Relaxed surfaces of In3Hf6N4 (P-6m2)

Miller indices refer to the conventional cell with roughly a = 3.2 Å, c = 23.2 Å. A slab's termination, or an adsorbate's site, needn't be the most stable one. Unless it was free, the lattice is the bulk crystal's, which may come from another functional.

A (0001) slab (6 Hf, 3 In and 4 N atoms), relaxed in RPBE:
13
Lattice="3.2489 0 0 -1.6244 2.8136 0 0 0 35.4587" pbc="T T F"
In 0 0 7.441
Hf 0 1.876 9.977
N 1.624 0.938 11.32
Hf 0 0 12.622
N 0 1.876 13.914
Hf 1.624 0.938 15.231
In 0 0 17.729
Hf 1.624 0.938 20.228
N 0 1.876 21.545
Hf 0 0 22.836
N 1.624 0.938 24.139
Hf 0 1.876 25.482
In 0 0 28.018

A (0001) slab with H added as an adsorbate (1 H, 24 Hf, 12 In and 16 N atoms), relaxed in RPBE with the first 28 atoms held:
53
Lattice="6.4978 0 0 -3.2489 5.6273 0 0 0 35.4587" pbc="T T F"
In 0 0 6.191
In 3.249 0 6.191
In -1.624 2.814 6.191
In 1.624 2.814 6.191
Hf 0 1.876 8.727
Hf 3.249 1.876 8.727
Hf -1.624 4.689 8.727
Hf 1.624 4.689 8.727
N 1.624 0.938 10.07
N 4.873 0.938 10.07
N 0 3.752 10.07
N 3.249 3.752 10.07
Hf 0 0 11.372
Hf 3.249 0 11.372
Hf -1.624 2.814 11.372
Hf 1.624 2.814 11.372
N 0 1.876 12.664
N 3.249 1.876 12.664
N -1.624 4.689 12.664
N 1.624 4.689 12.664
Hf 1.624 0.938 13.981
Hf 4.873 0.938 13.981
Hf 0 3.752 13.981
Hf 3.249 3.752 13.981
In 0 0 16.479
In 3.249 0 16.479
In -1.624 2.814 16.479
In 1.624 2.814 16.479
Hf 1.626 0.939 18.97
Hf 4.872 0.939 18.97
Hf 3.249 3.75 18.97
Hf 0 3.752 18.977
N 0 1.874 20.278
N 3.249 1.876 20.279
N -1.626 4.69 20.278
N 1.626 4.69 20.278
Hf 0 0 21.578
Hf -1.623 2.814 21.576
Hf 1.623 2.814 21.576
Hf 0 5.626 21.576
N 1.626 0.938 22.878
N 4.872 0.938 22.878
N 0 3.752 22.888
N 3.249 3.75 22.878
Hf 0 1.866 24.208
Hf 3.249 1.876 24.18
Hf -1.633 4.694 24.208
Hf 1.633 4.694 24.208
In -1.597 2.829 26.673
In 1.597 2.829 26.673
In 0 5.596 26.673
In 0 0 26.803
H 0 0 28.555

A (0001) slab with H added as an adsorbate (1 H, 24 Hf, 12 In and 16 N atoms), relaxed in RPBE with the first 28 atoms held:
53
Lattice="6.4978 0 0 -3.2489 5.6273 0 0 0 35.4587" pbc="T T F"
In 0 0 6.191
In 3.249 0 6.191
In -1.624 2.814 6.191
In 1.624 2.814 6.191
Hf 0 1.876 8.727
Hf 3.249 1.876 8.727
Hf -1.624 4.689 8.727
Hf 1.624 4.689 8.727
N 1.624 0.938 10.07
N 4.873 0.938 10.07
N 0 3.752 10.07
N 3.249 3.752 10.07
Hf 0 0 11.372
Hf 3.249 0 11.372
Hf -1.624 2.814 11.372
Hf 1.624 2.814 11.372
N 0 1.876 12.664
N 3.249 1.876 12.664
N -1.624 4.689 12.664
N 1.624 4.689 12.664
Hf 1.624 0.938 13.981
Hf 4.873 0.938 13.981
Hf 0 3.752 13.981
Hf 3.249 3.752 13.981
In 0 0 16.479
In 3.249 0 16.479
In -1.624 2.814 16.479
In 1.624 2.814 16.479
Hf 1.625 0.938 18.973
Hf 4.875 0.939 18.973
Hf 0 3.752 18.973
Hf 3.248 3.751 18.967
N -0.002 1.875 20.279
N 3.247 1.874 20.277
N -1.626 4.689 20.279
N 1.622 4.689 20.277
Hf 1.62 2.811 21.577
Hf 4.868 2.816 21.567
Hf -0.003 5.626 21.585
Hf 3.248 5.622 21.567
N 1.621 0.943 22.881
N 4.863 0.932 22.875
N 0.003 3.746 22.881
N 3.252 3.753 22.879
Hf -0.023 1.863 24.178
Hf 3.246 1.897 24.213
Hf -1.605 4.701 24.208
Hf 1.641 4.676 24.213
In 3.28 0.018 26.689
In 1.463 2.721 26.701
In 4.792 2.825 26.775
In 3.218 5.551 26.775
H 3.855 4.102 28.067

A (0001) slab with H added as an adsorbate (1 H, 24 Hf, 12 In and 16 N atoms), relaxed in RPBE with the first 28 atoms held:
53
Lattice="6.4978 0 0 -3.2489 5.6273 0 0 0 35.4587" pbc="T T F"
In 0 0 6.191
In 3.249 0 6.191
In -1.624 2.814 6.191
In 1.624 2.814 6.191
Hf 0 1.876 8.727
Hf 3.249 1.876 8.727
Hf -1.624 4.689 8.727
Hf 1.624 4.689 8.727
N 1.624 0.938 10.07
N 4.873 0.938 10.07
N 0 3.752 10.07
N 3.249 3.752 10.07
Hf 0 0 11.372
Hf 3.249 0 11.372
Hf -1.624 2.814 11.372
Hf 1.624 2.814 11.372
N 0 1.876 12.664
N 3.249 1.876 12.664
N -1.624 4.689 12.664
N 1.624 4.689 12.664
Hf 1.624 0.938 13.981
Hf 4.873 0.938 13.981
Hf 0 3.752 13.981
Hf 3.249 3.752 13.981
In 0 0 16.479
In 3.249 0 16.479
In -1.624 2.814 16.479
In 1.624 2.814 16.479
Hf 1.624 0.938 18.977
Hf 4.873 0.941 18.97
Hf -0.002 3.75 18.97
Hf 3.251 3.75 18.97
N 0 1.876 20.279
N 3.249 1.876 20.279
N -1.624 4.69 20.279
N 1.624 4.689 20.282
Hf -1.624 2.814 21.583
Hf 1.624 2.818 21.566
Hf 0.003 5.625 21.566
Hf 3.246 5.625 21.566
N 1.624 0.938 22.815
N 4.873 0.948 22.894
N -0.009 3.746 22.894
N 3.258 3.746 22.894
Hf 0.028 1.859 24.229
Hf 3.221 1.859 24.229
Hf -1.624 4.722 24.229
Hf 1.624 4.689 24.206
H 1.624 0.938 25.192
In -1.624 2.814 26.769
In 1.624 2.874 26.897
In 0.052 5.597 26.897
In 3.197 5.597 26.897
